Relaxed structures: P6/mmm ThNi2(10-11) on Fm-3m MgS(100)

5 cells of ThNi2(10-11) on 8 of MgS(100), with [10-1-2] along [010]; the film is strained by +1.9% and +0.6% in the plane and −2.0% along its normal. The learned potential PET-MAD placed the film on the substrate, for up to three pairs of terminations. DFT then relaxed up to 6 Å on each side of the interface, with the rest of the substrate held and the rest of the film rigid, and the same atoms of each slab alone.

The interface (56 Mg, 50 Ni, 56 S and 25 Th atoms), relaxed in r2SCAN+rVV10:
187
Lattice="-7.3259 7.3259 0 -3.6629 -10.9889 0 0 0 43.2" pbc="T T F"
S -5.496 -5.498 7.416
S -1.833 -5.498 7.416
S -9.159 -1.835 7.416
S -5.496 -1.835 7.416
S -1.833 -1.835 7.416
S -5.496 1.828 7.416
S -1.833 1.828 7.416
S -5.496 5.491 7.416
Mg -3.666 -7.327 7.6
Mg -7.329 -3.664 7.6
Mg -3.666 -3.664 7.6
Mg -7.329 -0.001 7.6
Mg -3.666 -0.001 7.6
Mg -0.003 -0.001 7.6
Mg -7.329 3.662 7.6
Mg -3.666 3.662 7.6
Mg -5.495 -5.495 10.028
Mg -1.832 -5.495 10.028
Mg -9.158 -1.832 10.028
Mg -5.495 -1.832 10.028
Mg -1.832 -1.832 10.028
Mg -5.495 1.831 10.028
Mg -1.832 1.831 10.028
Mg -5.495 5.494 10.028
S -3.664 -7.329 10.107
S -7.327 -3.666 10.107
S -3.664 -3.666 10.107
S -7.327 -0.003 10.107
S -3.664 -0.003 10.107
S -0.001 -0.003 10.107
S -7.327 3.66 10.107
S -3.664 3.66 10.107
Mg -3.663 -7.326 12.671
S -5.494 -5.494 12.671
S -1.832 -5.494 12.671
Mg -7.326 -3.663 12.671
Mg -3.663 -3.663 12.671
S -9.157 -1.831 12.671
S -5.494 -1.831 12.671
S -1.832 -1.831 12.671
Mg -7.326 0 12.671
Mg -3.663 0 12.671
Mg 0 0 12.671
S -5.494 1.832 12.671
S -1.832 1.832 12.671
Mg -7.326 3.663 12.671
Mg -3.663 3.663 12.671
S -5.494 5.494 12.671
S -3.663 -7.326 15.261
Mg -5.494 -5.494 15.261
Mg -1.832 -5.494 15.261
S -7.326 -3.663 15.261
S -3.663 -3.663 15.261
Mg -9.157 -1.831 15.261
Mg -5.494 -1.831 15.261
Mg -1.832 -1.831 15.261
S -7.326 0 15.261
S -3.663 0 15.261
S 0 0 15.261
Mg -5.494 1.832 15.261
Mg -1.832 1.832 15.261
S -7.326 3.663 15.261
S -3.663 3.663 15.261
Mg -5.494 5.494 15.261
Mg -3.663 -7.326 17.852
S -5.494 -5.494 17.852
S -1.832 -5.494 17.852
Mg -7.326 -3.663 17.852
Mg -3.663 -3.663 17.852
S -9.157 -1.831 17.852
S -5.494 -1.831 17.852
S -1.832 -1.831 17.852
Mg -7.326 0 17.852
Mg -3.663 0 17.852
Mg 0 0 17.852
S -5.494 1.832 17.852
S -1.832 1.832 17.852
Mg -7.326 3.663 17.852
Mg -3.663 3.663 17.852
S -5.494 5.494 17.852
Mg -5.503 -5.506 20.401
S -3.642 -3.676 20.433
S -7.312 -0.021 20.438
Mg -5.483 1.84 20.4
S -3.664 3.665 20.422
S -7.317 7.318 20.393
S -3.674 -7.335 20.46
Mg -9.145 -5.504 20.514
S -7.341 -3.622 20.462
Mg -9.177 -1.795 20.473
Mg -5.439 -1.82 20.49
Mg -1.867 -1.811 20.471
S -3.653 0.011 20.459
Mg -9.167 1.777 20.49
Mg -1.835 1.836 20.479
S -7.364 3.679 20.462
Mg -7.293 7.294 22.808
S -5.575 -5.462 22.915
Mg -3.643 -3.852 22.927
Mg -7.136 -0.019 22.938
S -5.526 1.914 22.914
Mg -7.261 -3.537 23.041
Mg -7.448 3.604 23.041
Mg -3.653 3.652 22.975
S -5.44 -9.21 23.126
S -9.149 -5.5 23.163
S -5.361 -1.875 23.155
S -9.189 -1.796 23.179
S -1.868 -1.797 23.175
S -9.116 1.706 23.154
Mg -3.813 -7.264 23.424
Mg -3.723 0.154 23.428
Ni -9.171 -3.556 24.799
Ni -7.46 5.514 24.805
Ni -6.365 -8.284 25.348
Ni -2.912 -5.217 25.344
Ni -5.772 -0.749 25.344
Th -6.149 -5.525 25.793
Th -3.204 -2.384 25.831
Th -8.605 -0.467 25.84
Th -5.476 2.461 25.793
Th -4.309 -10.336 25.91
Ni -7.002 -2.807 25.875
Ni -8.186 3.34 25.876
Ni -4.092 -7.285 26.098
Ni -3.688 0.429 26.104
Ni -5.646 5.623 26.332
Ni -5.365 -3.393 27.557
Ni -7.603 1.706 27.569
Ni -3.046 -8.589 27.87
Ni -2.406 -0.624 27.876
Ni -4.413 4.412 27.9
Th -3.078 -5.556 28.147
Th -8.315 -3.517 28.126
Th -5.441 -0.593 28.145
Th -7.48 4.642 28.133
Th -2.428 2.418 28.22
Ni -6.073 -5.451 28.648
Ni -3.35 -2.672 28.665
Ni -8.326 -0.323 28.668
Ni -0.391 0.381 28.713
Ni -5.541 2.412 28.65
Ni -5.012 -6.731 30.292
Ni -2.081 -3.801 30.292
Ni -7.209 -1.603 30.292
Ni -4.279 1.327 30.292
Ni -6.477 6.455 30.292
Th -5.097 -3.715 30.699
Th -10.225 -1.517 30.699
Th -2.166 -0.785 30.699
Th -7.295 1.413 30.699
Th -4.364 4.343 30.699
Ni -2.989 -5.825 31.11
Ni -8.117 -3.628 31.11
Ni -5.187 -0.697 31.11
Ni -2.256 2.233 31.11
Ni -7.384 4.431 31.11
Ni -6.969 -4.769 32.8
Ni -4.038 -1.839 32.8
Ni -9.166 0.359 32.8
Ni -1.108 1.091 32.8
Ni -6.236 3.289 32.8
Th -4.887 -6.855 33.154
Th -1.957 -3.924 33.154
Th -7.085 -1.726 33.154
Th -4.155 1.204 33.154
Th -6.352 6.332 33.154
Ni -4.976 -3.832 33.693
Ni -10.104 -1.634 33.693
Ni -2.045 -0.901 33.693
Ni -7.174 1.296 33.693
Ni -4.243 4.227 33.693
Ni -3.803 -5.009 35.348
Ni -8.931 -2.812 35.348
Ni -0.873 -2.079 35.348
Ni -6.001 0.119 35.348
Ni -3.07 3.049 35.348
Th -6.805 -4.929 35.614
Th -3.875 -1.999 35.614
Th -9.003 0.199 35.614
Th -0.944 0.931 35.614
Th -6.072 3.129 35.614
Ni -4.585 -7.162 35.815
Ni -1.655 -4.231 35.815
Ni -6.783 -2.034 35.815
Ni -3.852 0.897 35.815
Ni -6.05 6.025 35.815

The strained slab of P6/mmm ThNi2(10-11) alone (50 Ni and 25 Th atoms), relaxed in r2SCAN+rVV10:
75
Lattice="-7.3259 7.3259 0 -3.6629 -10.9889 0 0 0 24" pbc="T T F"
Ni -6.428 -8.213 6.914
Ni -3.501 -5.278 6.915
Ni -8.628 -3.084 6.913
Ni -5.703 -0.15 6.915
Ni -7.897 4.978 6.915
Th -4.136 -10.511 7.037
Th -6.334 -5.384 7.037
Th -3.405 -2.452 7.036
Th -8.534 -0.255 7.037
Th -5.602 2.676 7.037
Ni -4.223 -7.487 7.391
Ni -9.351 -5.292 7.391
Ni -6.423 -2.36 7.391
Ni -3.495 0.57 7.391
Ni -8.621 2.771 7.391
Ni -2.954 -8.764 8.943
Ni -8.082 -6.565 8.944
Ni -5.151 -3.635 8.941
Ni -2.221 -0.704 8.94
Ni -7.349 1.492 8.94
Th -6.038 -8.609 9.501
Th -3.107 -5.677 9.501
Th -8.235 -3.479 9.501
Th -5.305 -0.549 9.501
Th -7.503 4.578 9.501
Ni -6.159 -5.561 9.919
Ni -3.23 -2.629 9.919
Ni -8.358 -0.432 9.919
Ni -0.299 0.299 9.919
Ni -5.428 2.497 9.919
Ni -5.006 -6.699 11.591
Ni -10.134 -4.501 11.591
Ni -2.076 -3.768 11.591
Ni -7.204 -1.571 11.591
Ni -4.274 1.36 11.591
Th -8.022 -6.613 11.998
Th -5.091 -3.683 11.998
Th -10.22 -1.485 11.998
Th -2.161 -0.752 11.998
Th -7.289 1.446 11.998
Ni -5.914 -8.723 12.409
Ni -2.983 -5.793 12.409
Ni -8.112 -3.595 12.409
Ni -5.181 -0.665 12.409
Ni -7.379 4.463 12.409
Ni -4.766 -9.865 14.099
Ni -6.963 -4.737 14.099
Ni -4.033 -1.806 14.099
Ni -9.161 0.391 14.099
Ni -6.231 3.322 14.099
Th -4.882 -6.822 14.453
Th -10.01 -4.624 14.453
Th -1.952 -3.892 14.453
Th -7.08 -1.694 14.453
Th -4.149 1.236 14.453
Ni -7.901 -6.73 14.992
Ni -4.971 -3.799 14.992
Ni -10.099 -1.601 14.992
Ni -2.04 -0.869 14.992
Ni -7.168 1.329 14.992
Ni -6.728 -7.907 16.647
Ni -3.798 -4.977 16.647
Ni -8.926 -2.779 16.647
Ni -0.867 -2.046 16.647
Ni -5.995 0.151 16.647
Th -4.602 -10.025 16.913
Th -6.8 -4.897 16.913
Th -3.869 -1.966 16.913
Th -8.997 0.231 16.913
Th -6.067 3.162 16.913
Ni -4.58 -7.129 17.113
Ni -9.708 -4.931 17.113
Ni -1.649 -4.199 17.113
Ni -6.777 -2.001 17.113
Ni -3.847 0.929 17.113
